Relaxed crystal structures

Na2PbCl6 (R-3), relaxed in r2SCAN+rVV10:
{"group": "R-3", "cell": {"a": 6.847, "c": 17.265}, "sites": [["Na", "6c", 0, 0, 0.322], ["Pb", "3a", 0, 0, 0], ["Cl", "18f", 0.0213, 0.317, 0.0838]]}

K2PbCl6 (P-31m), relaxed in r2SCAN+rVV10:
{"group": "P-31m", "cell": {"a": 7.553, "c": 6.09}, "sites": [["K", "2c", "1/3", "2/3", 0], ["Pb", "1a", 0, 0, 0], ["Cl", "6k", 0.2772, 0, 0.2396]]}

Li2PbCl6 (P312), relaxed in r2SCAN+rVV10:
{"group": "P312", "cell": {"a": 6.32, "c": 5.815}, "sites": [["Li", "1c", "1/3", "2/3", 0], ["Li", "1f", "2/3", "1/3", 0.5], ["Pb", "1a", 0, 0, 0], ["Cl", "6l", 0.3271, -0.0109, 0.248]]}

Na2PbCl6 (P312), relaxed in r2SCAN+rVV10:
{"group": "P312", "cell": {"a": 6.725, "c": 6.043}, "sites": [["Na", "1c", "1/3", "2/3", 0], ["Na", "1f", "2/3", "1/3", 0.5], ["Pb", "1a", 0, 0, 0], ["Cl", "6l", 0.3068, -0.0065, 0.2427]]}

Li2PbCl6 (C2/m), relaxed in r2SCAN+rVV10:
{"group": "C2/m", "cell": {"a": 6.421, "b": 11.006, "c": 6.354, "beta": 110.67}, "sites": [["Li", "4h", 0, 0.1593, 0.5], ["Pb", "2a", 0, 0, 0], ["Cl", "8j", 0.2312, 0.1638, 0.2644], ["Cl", "4i", 0.2423, 0, 0.7607]]}

Na2PbCl6 (P-31m), relaxed in r2SCAN+rVV10:
{"group": "P-31m", "cell": {"a": 6.644, "c": 5.999}, "sites": [["Na", "2d", "1/3", "2/3", 0.5], ["Pb", "1a", 0, 0, 0], ["Cl", "6k", 0.3188, 0, 0.2362]]}

Li2PbCl6 (C2), relaxed in r2SCAN+rVV10:
{"group": "C2", "cell": {"a": 6.402, "b": 11.016, "c": 6.373, "beta": 110.29}, "sites": [["Li", "2a", 0, 0.335, 0], ["Li", "2b", 0, 0.1554, 0.5], ["Pb", "2a", 0, -0.0002, 0], ["Cl", "4c", 0.227, 0.1684, 0.2564], ["Cl", "4c", 0.2617, 0.8409, 0.2394], ["Cl", "4c", 0.2427, 0.001, 0.7593]]}
